Relaxed structures: amorphous Fe50B25Co20Hf5

A learned potential made each cell by melting and quenching, and DFT then relaxed it at 0 K.

A cell of the glass, with its volume free (B24Co20Fe49Hf5), relaxed in r2SCAN:
98
Lattice="10.0959 0 0 0 10.0959 0 0 0 10.0959" pbc="T T T"
Fe 2.794 10.038 0.039
Fe 3.991 2.287 0.095
Fe 0.324 0.107 0.269
Co 2.079 6.279 0.269
Fe 7.972 3.241 0.769
B 5.847 3.647 0.779
B 0.959 4.013 0.774
Fe 5.837 7.287 0.817
Fe 6.208 1.594 0.906
Fe 8.004 8.796 0.947
Fe 1.705 2.064 1.144
B 9.537 1.678 1.209
B 3.913 6.407 1.207
Fe 2.704 4.327 1.732
B 0.776 5.443 1.703
Fe 3.573 8.501 1.71
B 2.042 0.049 1.923
Hf 0.834 7.968 1.941
Fe 4.042 0.755 2.009
Hf 8.267 5.94 2.04
Fe 4.593 3.025 2.339
Fe 5.453 5.207 2.256
Fe 6.06 9.318 2.344
Fe 8.102 0.92 2.353
Fe 9.994 3.318 2.441
B 4.739 7.109 2.643
Co 0.347 0.574 2.84
B 5.885 1.339 2.884
Fe 2.894 6.365 3.069
Co 7.027 3.133 3.166
Co 8.75 8.513 3.193
Co 2.29 2.16 3.418
Co 6.493 7.332 3.47
Co 0.941 5.382 3.631
B 4.923 0.147 3.839
B 9.718 6.755 3.771
Co 2.765 9.995 3.828
B 6.829 5.181 3.929
B 5.461 4.032 4.142
Fe 3.264 4.147 4.196
B 9.198 0.025 4.358
Fe 8.731 4.399 4.359
Fe 3.999 8.166 4.383
Fe 7.006 0.684 4.468
Co 9.057 2.037 4.452
B 5.988 8.976 4.523
Co 4.872 2.095 4.576
Fe 5.06 5.983 4.718
Co 0.909 3.345 4.898
Fe 8.119 6.663 4.958
Hf 0.889 8.247 5.091
Co 0.976 0.746 5.183
Co 7.882 8.878 5.363
Fe 2.736 6.101 5.621
Fe 6.987 2.487 5.841
B 2.76 9.653 5.824
Fe 0.013 5.69 5.889
Fe 4.81 10.045 5.908
Fe 2.938 1.805 6.022
B 9.095 3.314 6.078
Fe 4.68 4.017 6.166
Fe 6.127 7.757 6.259
Fe 8.983 0.417 6.536
B 5.066 1.949 6.719
Co 2.08 4.211 6.665
Hf 7.178 4.894 6.677
B 4.916 6.049 6.755
Fe 3.677 7.978 6.895
Fe 0.612 2.23 6.989
Fe 9.187 8.03 7.062
Co 6.595 0.564 7.4
Co 9.944 4.355 7.714
Co 8.395 2.441 7.811
Fe 1.145 6.575 7.898
B 5.345 8.957 7.869
Hf 1.456 9.402 7.865
Fe 4.068 0.577 8.103
Fe 3.843 3.122 8.062
B 5.231 4.854 8.147
Fe 3.358 5.723 8.059
Fe 8.512 6.264 8.217
B 9.881 1.022 8.476
Fe 5.732 6.931 8.517
Fe 6.171 2.823 8.646
Co 7.352 8.665 8.621
B 9.24 9.521 8.57
Co 1.917 1.659 8.781
B 8.329 4.115 8.903
Fe 1.897 4.07 9.109
Fe 3.61 7.914 9.351
Fe 8.018 0.85 9.626
Fe 9.953 2.75 9.643
Fe 9.734 7.789 9.584
Fe 6.813 5.106 9.743
B 7.65 7.01 9.899
Fe 5.376 9.694 9.938
Co 4.368 4.859 10.042
Fe 9.744 5.314 10.029

A cell of the glass, with its volume free (B26Co20Fe51Hf5), relaxed in r2SCAN:
102
Lattice="10.2055 0 0 0 10.2055 0 0 0 10.2055" pbc="T T T"
B 1.116 3.652 0.101
B 3.39 5.932 0.109
Fe 9.78 0.403 0.174
B 6.993 7.974 0.356
Fe 2.066 9.914 0.381
B 3.893 9.002 0.487
Fe 7.492 4.234 0.645
Co 8.939 6.71 0.652
Fe 4.55 4.32 0.992
Fe 6.423 6.28 1.148
B 6.295 0.575 1.216
B 0.459 2.423 1.153
Co 7.922 9.567 1.286
Fe 9.775 4.439 1.367
Fe 2.699 2.518 1.462
Co 5.888 2.475 1.536
Co 1.372 7.14 1.631
Fe 4.18 0.463 1.719
Fe 2.064 4.88 1.656
Fe 5.564 8.705 1.927
Fe 3.977 6.515 2.068
Hf 8.496 1.77 2.184
B 8.044 5.568 2.217
Fe 1.052 0.777 2.257
Fe 10.064 8.84 2.314
Co 2.838 8.784 2.415
Fe 7.88 7.693 2.668
Co 6.004 4.825 2.846
B 4.612 1.904 3.04
B 5.838 6.907 3.024
Fe 9.891 6.068 3.087
Co 6.329 0.569 3.25
Fe 3.81 3.962 3.329
B 6.176 2.703 3.509
Fe 8.095 3.997 3.499
B 4.361 7.873 3.633
Fe 2.701 1.403 3.744
Hf 0.79 3.505 3.75
Fe 4.246 9.868 4.096
Hf 2.276 6.452 4.176
Fe 8.474 9.739 4.244
Co 6.277 8.443 4.282
Fe 1.45 9.162 4.283
Co 0.218 1.078 4.527
Fe 7.393 6.227 4.615
Fe 4.913 6.163 4.663
Co 7.695 1.975 4.776
B 9.14 5.056 4.777
Fe 9.693 7.44 4.999
Co 5.925 4.033 5.065
Hf 4.782 1.915 5.42
B 2.154 2.252 5.489
Fe 3.19 4.232 5.56
Fe 0.503 5.361 5.799
Co 6.616 10.055 5.906
B 8.959 0.977 6.013
B 6.134 7.465 5.951
Fe 4.164 8.227 5.967
Fe 2.527 0.166 6.081
Fe 9.213 3.192 6.183
Co 10.085 9.479 6.167
B 1.286 3.543 6.264
B 3.624 6.142 6.307
B 7.121 3.825 6.5
Fe 1.809 7.82 6.511
Co 8.425 5.493 6.676
Fe 7.96 8.044 6.707
Co 0.721 1.608 6.919
Fe 5.889 5.681 6.928
Fe 7.202 1.803 7.171
Co 2.908 2.681 7.439
Fe 1.969 5.469 7.418
Fe 4.889 0.386 7.533
B 3.927 4.742 7.52
Fe 5.306 3.263 7.693
Co 5.835 8.172 7.856
Fe 9.911 6.78 8.02
B 9.523 8.834 7.961
Fe 9.125 0.676 8.098
B 2.711 0.777 8.075
B 6.882 10.06 8.052
Fe 0.289 4.007 8.177
Co 3.704 6.707 8.244
Fe 1.169 9.621 8.195
Fe 7.608 3.962 8.429
B 1.775 7.479 8.577
Fe 3.442 9.031 8.563
Fe 7.41 6.466 8.94
Co 8.028 8.874 9.145
Fe 5.315 5.162 9.203
Fe 1.348 1.8 9.359
Fe 2.889 4.137 9.38
B 9.1 5.11 9.472
Fe 7.139 1.46 9.647
Hf 4.255 1.665 9.686
Fe 9.252 2.783 9.784
B 6.054 3.286 9.773
Fe 1.054 5.821 9.821
Fe 5.781 9.609 9.822
Fe 0.246 8.305 9.965
Co 4.907 7.405 10.095
B 2.732 7.643 10.141

A cell of the glass, with its volume free (B24Co20Fe49Hf5), relaxed in r2SCAN:
98
Lattice="10.0817 0 0 0 10.0817 0 0 0 10.0817" pbc="T T T"
Fe 4.747 8.69 0.108
Co 1.131 3.957 0.341
Hf 9.548 7.066 0.441
Fe 6.365 0.397 0.543
Co 6.685 6.759 0.689
Fe 0.852 1.742 0.918
Fe 7.075 2.778 0.938
Fe 2.796 10.008 0.908
B 9.173 3.082 1.159
Fe 4.608 2.046 1.252
Fe 5.291 4.469 1.345
Co 8.667 1.098 1.468
Fe 2.311 5.865 1.453
Fe 7.991 8.882 1.48
Co 0.387 9.533 1.553
B 4.781 6.433 1.736
Fe 7.947 4.864 1.767
Fe 2.758 3.492 1.928
B 1.348 7.748 1.998
Co 3.47 7.851 2.234
Fe 5.824 8.46 2.153
B 7.953 6.896 2.404
Fe 4.232 0.155 2.718
B 8.318 2.846 2.739
Fe 0.287 3.558 2.738
Fe 10.03 5.855 2.749
Fe 2.166 1.425 2.863
B 8.849 9.823 2.993
Hf 6.774 0.949 3.325
Co 6.035 6.34 3.259
Fe 9.677 8.013 3.326
B 1.758 4.941 3.359
Fe 3.914 5.12 3.394
Co 4.408 2.51 3.499
Fe 1.975 9.281 3.522
Fe 9.927 1.422 3.617
Fe 6.406 3.723 3.567
Fe 1.853 6.974 4.01
Fe 7.358 8.294 3.967
Fe 7.989 5.629 4.276
Fe 4.667 8.695 4.429
Co 2.18 3.279 4.451
Co 8.281 2.711 4.872
B 5.527 5.219 4.888
B 2.469 5.261 4.941
Fe 3.159 1.141 5.127
B 0.681 8.494 5.074
Fe 8.916 9.904 5.059
B 1.101 0.162 5.204
Hf 0.12 4.59 5.349
Fe 3.95 6.588 5.424
Fe 4.204 3.716 5.642
Fe 9.009 7.379 5.747
Fe 5.803 1.699 5.777
Fe 2.676 8.854 5.937
Co 6.504 9.348 5.901
Co 0.299 1.877 5.976
Fe 6.43 6.875 5.978
Co 6.75 4.195 6.095
B 2.283 2.732 6.414
B 4.535 10.073 6.356
Fe 1.297 6.968 6.505
B 8.15 5.544 6.55
B 4.707 8.329 6.626
Co 2.353 4.777 6.859
Fe 8.141 1.168 6.977
B 8.106 9.169 6.96
Fe 0.066 9.317 6.978
Fe 1.907 0.758 7.249
Co 4.901 5.43 7.221
Co 8.794 3.504 7.301
Fe 4.017 1.8 7.439
B 5.348 3.451 7.437
B 6.881 2.641 7.568
Fe 9.748 5.68 7.822
Fe 3.317 7.058 7.825
B 10.015 1.187 7.897
B 1.814 8.607 7.918
Fe 1.003 3.222 8.118
Fe 8.214 7.547 8.16
Fe 6.089 9.997 8.204
Fe 5.77 7.535 8.27
Fe 3.624 9.491 8.267
B 0.413 7.67 8.377
Hf 6.83 4.927 8.832
B 7.323 1.578 9.012
Co 1.568 5.846 9.074
Fe 8.57 9.836 9.119
Co 5.538 2.375 9.164
Hf 3.584 4.143 9.194
Fe 0.921 9.989 9.311
Co 9.144 2.176 9.361
B 4.495 0.693 9.603
Co 2.741 1.744 9.553
Co 9.163 4.525 9.759
B 6.958 8.508 9.777
Fe 4.212 6.43 9.929
Fe 2.11 7.935 10.024

A cell of the glass, with its volume free (B26Co20Fe51Hf5), relaxed in r2SCAN:
102
Lattice="10.1665 0 0 0 10.1665 0 0 0 10.1665" pbc="T T T"
B 1.101 5.746 0.009
Fe 9.324 6.881 0.035
Co 1.81 7.578 0.065
Fe 8.543 9.298 0.102
Fe 7.334 1.352 0.157
Fe 6.01 9.472 0.337
B 9.345 1.16 0.396
Co 0.862 2.252 0.399
Fe 6.553 3.534 0.368
Fe 5.3 5.546 0.659
Fe 4.799 1.548 0.753
B 2.393 0.884 0.867
B 0.328 8.48 1.099
Fe 6.976 7.357 1.175
Hf 3.221 3.489 1.382
Fe 0.669 4.473 1.435
Fe 2.946 6.185 1.441
Fe 0.443 0.268 1.683
Fe 8.27 5.457 1.826
Fe 2.439 8.986 1.781
B 6.467 1.898 2.025
Fe 0.621 6.707 2.236
Hf 8.769 2.763 2.256
Fe 4.787 7.682 2.349
Fe 8.852 8.284 2.351
Co 4.968 10.018 2.412
Fe 7.741 0.3 2.475
B 6.193 5.858 2.543
Fe 5.783 3.819 2.59
B 6.586 8.877 2.684
Fe 2.673 1.005 2.944
Fe 1.122 2.813 3.092
B 2.006 5.077 3.058
B 0.657 8.733 3.092
Fe 4.905 1.807 3.538
Fe 4.314 5.488 3.473
B 3.538 9.266 3.571
B 8.918 6.59 3.657
Co 2.686 7.337 3.723
Co 0.11 0.599 3.806
Fe 10.034 4.846 3.804
Fe 6.97 7.251 3.78
Fe 7.475 4.772 4.009
Co 7.054 2.339 4.229
Fe 3.219 3.375 4.216
B 8.437 0.977 4.365
Fe 0.579 7.035 4.737
Co 6.465 9.988 4.658
Fe 1.853 9.354 4.887
Fe 9.369 2.802 5.035
B 1.072 3.648 5.004
Fe 4.679 8.247 4.997
Co 2.153 5.321 5.076
Hf 8.929 8.866 5.054
Fe 1.795 1.778 5.221
Fe 5.327 3.678 5.219
Fe 3.907 0.454 5.3
B 3.904 6.32 5.384
Fe 5.899 5.975 5.529
Co 8.469 6.302 5.671
Co 5.788 1.564 6.213
Fe 0.085 0.713 6.297
Co 7.987 1.154 6.327
B 2.144 3.691 6.387
Fe 6.787 8.252 6.398
Fe 7.498 4.037 6.452
Co 2.527 7.136 6.553
Fe 0.049 4.631 6.657
B 10.091 6.865 6.66
B 5.364 9.744 6.708
B 2.038 0.603 6.917
Co 3.515 2.263 6.923
Fe 3.918 4.752 6.888
Co 0.822 8.69 6.946
B 7 6.393 7.136
B 9.033 2.759 7.164
B 5.322 3.231 7.309
B 1.955 5.232 7.265
Fe 4.813 7.158 7.378
Fe 3.396 9.392 7.383
B 9.095 9.825 7.504
Fe 0.913 2.43 7.665
Fe 8.794 7.947 7.89
Co 8.533 5.725 8.111
Fe 7.106 9.996 8.169
Co 6.997 2.549 8.26
Co 0.846 6.446 8.323
Fe 6.044 5.043 8.36
B 2.427 7.925 8.441
Co 5.082 1.002 8.526
B 5.271 9.031 8.452
Fe 9.078 1.312 8.578
Fe 3.279 5.796 8.992
Fe 6.756 7.483 8.994
Fe 2.795 1.733 9.136
Co 4.428 3.45 9.114
Co 1.775 4.079 9.094
Hf 0.896 9.886 9.191
Hf 9.19 3.851 9.48
Fe 3.581 9.698 9.859
B 7.412 5.64 9.956
Fe 4.472 7.603 9.961
